Relaxed surfaces of Li2RuVO6 (Pc)

Miller indices refer to the conventional cell with roughly a = 7.3 Å, b = 5.0 Å, c = 5.3 Å, beta = 85.2°. A slab's termination, or an adsorbate's site, needn't be the most stable one. Unless it was free, the lattice is the bulk crystal's, which may come from another functional.

A (101) slab (24 Li, 72 O, 12 Ru and 12 V atoms), relaxed in r2SCAN with the first 56 atoms held:
120
Lattice="4.9905 0 0 0 17.1686 0 0 0 28.4972" pbc="T T F"
O 0.272 0.281 11.721
O 2.807 1.325 11.709
O 0.626 2.86 11.725
O 2.836 4.544 11.723
O 0.319 5.644 11.723
O 3.136 7.256 11.67
O 0.272 8.866 11.721
O 2.807 9.91 11.709
O 0.626 11.444 11.725
O 2.836 13.128 11.723
O 0.319 14.228 11.723
O 3.136 15.84 11.67
Li 1.273 7.279 12.331
Li 1.273 15.863 12.331
Li 3.766 2.939 12.442
Li 3.766 11.523 12.442
Ru 3.757 5.775 12.935
Ru 3.757 14.359 12.935
V 1.223 1.63 13.176
V 1.223 10.214 13.176
O 1.855 0.139 13.891
O 4.719 1.749 13.943
O 2.184 2.793 13.931
O 4.365 4.328 13.946
O 2.155 6.012 13.945
O 4.672 7.112 13.945
O 1.855 8.723 13.891
O 4.719 10.333 13.943
O 2.184 11.377 13.931
O 4.365 12.912 13.946
O 2.155 14.596 13.945
O 4.672 15.696 13.945
Li 3.718 0.162 14.552
Li 3.718 8.746 14.552
Li 1.224 4.406 14.664
Li 1.224 12.991 14.664
Ru 1.234 7.243 15.157
Ru 1.234 15.827 15.157
V 3.768 3.098 15.398
V 3.768 11.682 15.398
O 3.136 1.607 16.113
O 3.136 10.191 16.113
O 0.272 3.216 16.165
O 2.807 4.26 16.153
O 0.626 5.795 16.168
O 2.836 7.479 16.167
O 0.319 8.579 16.166
O 0.272 11.801 16.165
O 2.807 12.845 16.153
O 0.626 14.379 16.168
O 2.836 16.064 16.167
O 0.319 17.164 16.166
Li 1.273 1.63 16.774
Li 1.273 10.214 16.774
Li 3.766 5.874 16.886
Li 3.766 14.458 16.886
O 3.708 2.895 7.012
O 3.708 11.48 7.012
O 1.691 7.388 7.292
O 1.691 15.972 7.292
Li 3.454 16.906 7.95
Li 3.454 8.322 7.95
Ru 3.74 2.939 8.692
Ru 3.74 11.523 8.692
V 1.301 7.258 8.867
V 1.301 15.843 8.867
O 4.605 7.448 9.244
O 4.604 16.032 9.244
O 4.441 1.446 9.413
O 4.442 10.03 9.412
O 2.093 3.022 9.458
O 4.641 4.293 9.486
O 1.932 5.756 9.491
O 2.247 8.56 9.541
O 2.093 11.607 9.458
O 4.641 12.877 9.486
O 1.932 14.34 9.491
O 2.247 17.144 9.541
Li 3.761 5.921 10.127
Li 3.761 14.506 10.127
Li 1.246 1.443 10.32
Li 1.246 10.027 10.32
Ru 1.256 4.329 10.734
Ru 1.256 12.913 10.734
V 3.737 0.135 10.955
V 3.737 8.719 10.955
Ru 3.738 0.095 17.402
Ru 3.738 8.68 17.402
V 1.213 4.642 17.549
V 1.213 13.227 17.549
O 1.881 2.997 18.288
O 2.204 5.701 18.332
O 1.881 11.582 18.288
O 2.204 14.286 18.332
O 2.022 0.298 18.395
O 4.754 4.693 18.387
O 4.375 7.322 18.438
O 2.022 8.883 18.395
O 4.754 13.277 18.387
O 4.375 15.907 18.438
O 4.535 1.49 18.622
O 4.535 10.074 18.622
Li 3.616 3.32 19.075
Li 3.616 11.904 19.075
Ru 1.215 1.654 19.433
Li 1.36 7.22 19.4
Ru 1.215 10.239 19.433
Li 1.36 15.804 19.4
V 3.879 5.968 19.983
V 3.879 14.552 19.983
O 3.222 4.493 20.541
O 3.222 13.077 20.541
O 0.364 6.145 20.724
O 2.858 7.071 20.685
O 0.364 14.729 20.725
O 2.858 15.655 20.685
O 1.396 1.547 21.075
O 1.396 10.13 21.075
Li 1.91 5.539 21.462
Li 1.91 14.123 21.462

A (010) slab (24 Li, 72 O, 12 Ru and 12 V atoms), relaxed in r2SCAN:
120
Lattice="5.3253 0 0 1.1876 14.3253 0 0 0 28.9081" pbc="T T F"
O 4.82 0.327 6.603
O 5.415 7.489 6.602
O 2.043 3.389 7.454
O 2.636 10.552 7.454
O 5.276 5.071 7.671
O 5.869 12.234 7.671
Li 3.226 5.087 7.941
Li 3.82 12.25 7.941
Ru 5.726 7.017 8.182
Ru 6.32 14.18 8.182
V 0.639 3.568 8.302
V 1.232 10.731 8.302
Li 3.3 2.261 8.376
Li 3.894 9.424 8.376
O 5.217 1.939 8.527
O 5.81 9.102 8.527
O 2.093 6.584 8.879
O 2.686 13.746 8.879
O 3.754 3.936 9.355
O 4.347 11.099 9.355
O 4.659 6.756 9.675
O 5.253 13.918 9.675
O 1.143 3.951 9.89
O 1.736 11.113 9.89
O 2.478 1.783 10.05
O 3.071 8.946 10.05
Ru 2.432 0.05 10.655
Li 0.402 2.149 10.659
Ru 3.026 7.212 10.655
Li 0.996 9.312 10.659
V 2.996 3.666 10.786
Li 0.663 5.579 10.791
V 3.59 10.829 10.786
Li 1.257 12.742 10.791
O 2.824 5.311 11.362
O 3.417 12.474 11.362
O 0.731 0.353 11.542
O 1.325 7.516 11.542
O 4.266 3.021 11.746
O 4.86 10.184 11.746
O 3.418 0.381 12.257
O 1.615 3.034 12.305
O 4.012 7.543 12.256
O 2.209 10.197 12.304
O 5.444 5.246 12.602
O 6.038 12.409 12.602
Ru 5.089 0.016 13.208
Li 3.13 2.114 13.225
V 0.323 3.6 13.225
Li 3.354 5.605 13.219
Ru 5.683 7.179 13.208
Li 3.723 9.276 13.225
V 0.917 10.762 13.225
Li 3.948 12.768 13.219
O 5.152 1.753 13.847
O 5.745 8.916 13.847
O 1.938 6.62 14.141
O 2.532 13.782 14.141
O 3.681 3.927 14.183
O 4.274 11.09 14.183
O 1.018 3.927 14.725
O 1.612 11.09 14.725
O 4.6 6.62 14.767
O 5.194 13.782 14.767
O 2.489 1.753 15.062
O 3.083 8.916 15.061
Ru 2.427 0.016 15.7
Li 0.467 2.114 15.683
V 2.986 3.6 15.683
Li 0.692 5.605 15.689
Ru 3.02 7.179 15.7
Li 1.061 9.276 15.683
V 3.58 10.762 15.683
Li 1.285 12.768 15.689
O 2.781 5.246 16.306
O 3.375 12.409 16.306
O 4.277 3.034 16.604
O 4.871 10.197 16.603
O 0.756 0.381 16.652
O 1.349 7.543 16.651
O 1.603 3.021 17.162
O 2.197 10.184 17.162
O 3.393 0.353 17.366
O 3.987 7.516 17.366
O 5.486 5.311 17.546
O 6.08 12.474 17.546
V 0.333 3.666 18.122
Li 3.326 5.579 18.117
V 0.927 10.829 18.122
Li 3.92 12.742 18.117
Li 3.065 2.149 18.249
Li 3.659 9.312 18.249
Ru 5.095 0.05 18.253
Ru 5.689 7.212 18.253
O 5.14 1.783 18.858
O 5.734 8.946 18.858
O 3.805 3.951 19.018
O 4.399 11.113 19.018
O 1.997 6.756 19.233
O 2.591 13.919 19.233
O 1.091 3.936 19.553
O 1.685 11.099 19.553
O 4.755 6.584 20.029
O 5.349 13.746 20.029
O 2.554 1.939 20.381
O 3.148 9.102 20.381
Li 0.637 2.261 20.532
Li 1.232 9.424 20.532
V 3.301 3.568 20.606
V 3.895 10.731 20.606
Ru 3.064 7.018 20.726
Ru 3.658 14.18 20.726
Li 0.564 5.087 20.967
Li 1.158 12.249 20.967
O 2.613 5.071 21.237
O 3.207 12.234 21.237
O 4.705 3.389 21.454
O 5.299 10.552 21.454
O 2.159 0.327 22.306
O 2.751 7.49 22.306

A (111) slab (32 Li, 96 O, 16 Ru and 16 V atoms), relaxed in r2SCAN with the first 60 atoms held:
160
Lattice="7.2982 0 0 0.3934 15.7189 0 0 0 27.0069" pbc="T T F"
O 1.51 1.87 11.24
O 0.226 4.822 11.21
O 5.355 9.73 11.24
O 4.072 12.682 11.21
V 2.325 5.411 11.253
V 5.94 5.396 11.286
V 2.488 13.256 11.286
V 6.171 13.27 11.253
O 6.208 7.142 11.399
O 2.756 15.002 11.399
O 1.729 6.778 12.207
O 5.575 14.637 12.207
O 3.918 1.325 12.447
Li 0.665 3.253 12.396
Li 4.346 3.267 12.365
O 0.466 9.185 12.447
Li 0.894 11.126 12.365
Li 4.511 11.112 12.396
O 2.595 4.26 12.455
O 6.441 12.119 12.455
Ru 5.781 0.799 12.739
Ru 2.328 8.658 12.739
Ru 2.113 0.79 12.757
Ru 5.958 8.65 12.757
O 0.261 0.12 12.884
O 5.433 5.044 12.852
O 4.106 7.979 12.884
O 1.98 12.903 12.852
O 6.23 2.577 13.09
O 2.778 10.437 13.09
O 1.73 2.203 13.917
Li 0.866 6.374 13.939
O 5.576 10.063 13.917
Li 4.712 14.233 13.939
Li 4.481 6.359 13.973
Li 1.029 14.218 13.973
O 0.449 4.457 14.15
O 6.485 7.421 14.12
O 4.295 12.317 14.15
O 3.032 15.281 14.12
O 4.112 3.323 14.529
O 0.66 11.183 14.529
O 5.395 0.371 14.559
V 2.528 3.897 14.604
V 6.211 3.912 14.571
O 1.943 8.231 14.559
V 2.758 11.771 14.571
V 6.374 11.757 14.604
O 2.796 5.643 14.718
O 6.641 13.503 14.718
O 5.614 5.279 15.525
O 2.162 13.138 15.525
Li 0.934 1.768 15.683
Li 4.551 1.754 15.714
Li 1.099 9.613 15.714
Li 4.78 9.627 15.683
O 6.481 2.761 15.774
O 4.351 7.686 15.765
O 3.029 10.62 15.774
O 0.899 15.545 15.765
O 1.228 6.068 6.983
O 6.306 7.559 6.972
O 5.073 13.925 6.984
O 2.855 15.419 6.972
Li 3.694 1.348 7.352
Li 7.319 1.824 7.413
Li 0.241 9.205 7.352
Li 3.867 9.683 7.413
O 1.981 2.292 7.632
O 5.827 10.151 7.632
O 3.818 6.199 7.674
O 0.366 14.059 7.673
O 5.634 0.765 7.826
O 2.182 8.624 7.826
O 4.838 3.235 7.965
V 2.182 6.862 7.994
O 1.386 11.095 7.966
V 6.027 14.721 7.994
V 5.375 6.955 8.154
V 1.923 14.815 8.154
Li 0.427 4.872 8.927
Li 4.273 12.732 8.926
Li 4.183 4.675 9.024
Li 0.731 12.535 9.024
O 1.074 0.427 9.127
O 7.272 2.869 9.073
O 6.067 5.742 9.147
O 4.92 8.287 9.127
O 3.82 10.728 9.073
O 2.615 13.602 9.147
Ru 1.856 2.327 9.402
Ru 5.426 2.314 9.382
Ru 1.974 10.173 9.382
Ru 5.702 10.187 9.402
O 3.623 1.51 9.576
O 1.596 6.445 9.556
O 7.469 9.37 9.576
O 5.442 14.305 9.556
O 2.403 4.015 9.761
O 6.249 11.874 9.761
O 5.112 3.694 10.606
Li 0.63 7.806 10.649
O 1.659 11.554 10.606
Li 4.475 15.665 10.649
Li 0.355 0.029 10.822
O 3.865 5.945 10.845
Li 4.201 7.889 10.822
O 0.412 13.804 10.845
O 6.023 1.057 10.877
O 2.571 8.917 10.877
Ru 2.524 7.151 16.036
Ru 6.369 15.011 16.036
Ru 6.169 7.146 16.068
Ru 2.716 15.005 16.068
O 2.063 3.587 16.191
O 5.909 11.446 16.191
O 0.694 6.492 16.33
O 4.54 14.352 16.331
O 2.817 1.116 16.54
O 6.662 8.975 16.54
Li 0.597 4.62 16.747
Li 4.443 12.479 16.747
Li 4.441 4.545 16.756
Li 0.988 12.405 16.756
O 5.656 0.682 17.318
O 2.203 8.542 17.318
O 3.255 5.899 17.374
O 7.101 13.759 17.374
O 4.293 2.901 17.669
O 0.841 10.76 17.669
O 0.7 1.89 17.905
O 4.545 9.749 17.905
V 2.731 2.246 17.952
O 6.554 4.114 17.978
O 5.675 6.815 17.968
V 6.577 10.106 17.952
O 3.102 11.973 17.978
O 2.223 14.674 17.967
V 6.293 2.205 18.07
V 2.841 10.064 18.07
O 2.038 3.918 18.975
O 5.883 11.777 18.975
Li 1.07 0.406 19.06
Ru 2.907 5.484 19.144
Li 4.915 8.265 19.06
Ru 6.753 13.344 19.145
Ru 2.822 13.369 19.15
O 2.919 1.241 19.239
Ru 6.274 5.51 19.15
O 6.764 9.101 19.239
O 5.968 1.907 19.625
O 2.516 9.766 19.626
Li 4.641 0.371 19.752
O 4.603 5.039 19.778
Li 1.189 8.23 19.752
O 1.151 12.899 19.778
O 2.651 6.94 20.04
O 6.498 14.8 20.04
O 7.412 6.203 20.198
O 3.96 14.062 20.198

A (110) slab (24 Li, 72 O, 12 Ru and 12 V atoms), relaxed in r2SCAN with the first 46 atoms held:
120
Lattice="5.3253 0 0 1.1876 17.4595 0 0 0 26.3353" pbc="T T F"
O 2.021 2.759 10.852
O 4.955 7.132 10.866
O 2.615 11.489 10.852
O 5.548 15.862 10.866
O 4.684 2.395 11.375
O 2.292 6.776 11.378
O 5.278 11.124 11.375
O 2.886 15.506 11.378
Li 0.766 1.005 11.569
Li 3.793 5.454 11.626
Li 1.36 9.735 11.569
Li 4.387 14.184 11.626
O 2.865 0.389 11.849
O 3.459 9.119 11.849
O 0.488 4.841 11.929
O 1.082 13.571 11.929
Ru 3.105 2.33 12.445
Ru 3.698 11.06 12.445
V 1.021 6.681 12.483
V 1.615 15.411 12.483
O 0.796 8.386 12.901
O 1.39 17.116 12.901
O 3.151 4.126 12.955
O 3.744 12.856 12.955
O 1.415 2.098 13.406
O 4.389 6.403 13.448
O 2.009 10.828 13.406
O 4.983 15.133 13.448
Li 1.13 4.054 13.635
Li 4.023 8.337 13.575
Li 1.724 12.784 13.635
Li 4.617 17.067 13.575
O 1.727 6.092 13.894
O 2.32 14.822 13.894
O 4.078 1.709 13.965
O 4.672 10.439 13.965
Ru 0.442 0.888 14.515
V 3.684 5.283 14.489
Ru 1.036 9.618 14.515
V 4.278 14.013 14.489
O 2.615 8.636 14.947
O 3.209 17.366 14.947
O 4.955 4.279 14.961
O 5.548 13.009 14.961
O 2.292 3.923 15.472
O 2.886 12.653 15.472
O 2.67 4.511 7.071
O 3.263 13.241 7.071
O 0.088 0.238 7.195
O 0.682 8.968 7.195
Li 3.568 0.101 7.485
Li 4.161 8.831 7.485
Li 0.886 4.096 7.593
O 5.055 5.665 7.591
Li 1.48 12.826 7.593
O 5.649 14.394 7.591
O 2.365 1.58 7.71
O 2.959 10.31 7.71
V 0.89 1.114 8.334
Ru 3.487 5.372 8.306
V 1.484 9.844 8.334
Ru 4.081 14.101 8.306
O 5.435 2.702 8.706
O 3.076 7.075 8.657
O 6.029 11.432 8.705
O 3.669 15.805 8.657
Li 3.479 2.384 9.289
Li 4.073 11.114 9.289
O 1.415 4.994 9.37
O 2.008 13.724 9.37
O 3.936 0.515 9.451
O 4.529 9.244 9.451
Li 1.155 7.005 9.571
Li 1.748 15.735 9.571
O 1.274 0.159 9.778
O 4.004 4.522 9.846
O 1.867 8.888 9.778
O 4.598 13.251 9.846
Ru 0.505 3.777 10.389
V 3.689 8.215 10.393
Ru 1.099 12.506 10.389
V 4.283 16.945 10.393
O 5.336 8.276 15.496
O 5.93 17.006 15.496
Li 3.831 2.635 15.583
Li 1.389 6.893 15.553
Li 4.425 11.365 15.583
Li 1.983 15.623 15.553
O 3.41 6.278 15.934
O 4.004 15.008 15.934
O 0.518 2.085 16.054
O 1.112 10.815 16.054
V 0.976 3.785 16.533
Ru 3.674 8.187 16.495
V 1.57 12.515 16.533
Ru 4.268 16.917 16.495
O 3.31 1.333 17.035
O 0.903 5.613 17.01
O 3.903 10.063 17.035
O 1.497 14.343 17.009
Li 4.177 5.541 17.44
Li 4.771 14.271 17.44
O 4.451 3.728 17.58
O 1.992 8.227 17.6
O 5.045 12.457 17.58
O 2.586 16.957 17.6
Li 0.758 1.298 17.786
Li 1.354 10.028 17.786
O 1.661 3.216 18.117
O 4.573 7.473 18.111
O 2.255 11.946 18.117
O 5.167 16.203 18.111
V 3.355 2.575 18.239
V 3.948 11.305 18.239
Ru 0.973 6.892 18.437
Ru 1.567 15.621 18.437
O 3.852 1.968 19.63
O 4.444 10.699 19.631
O 1.581 6.451 19.915
O 2.175 15.181 19.915
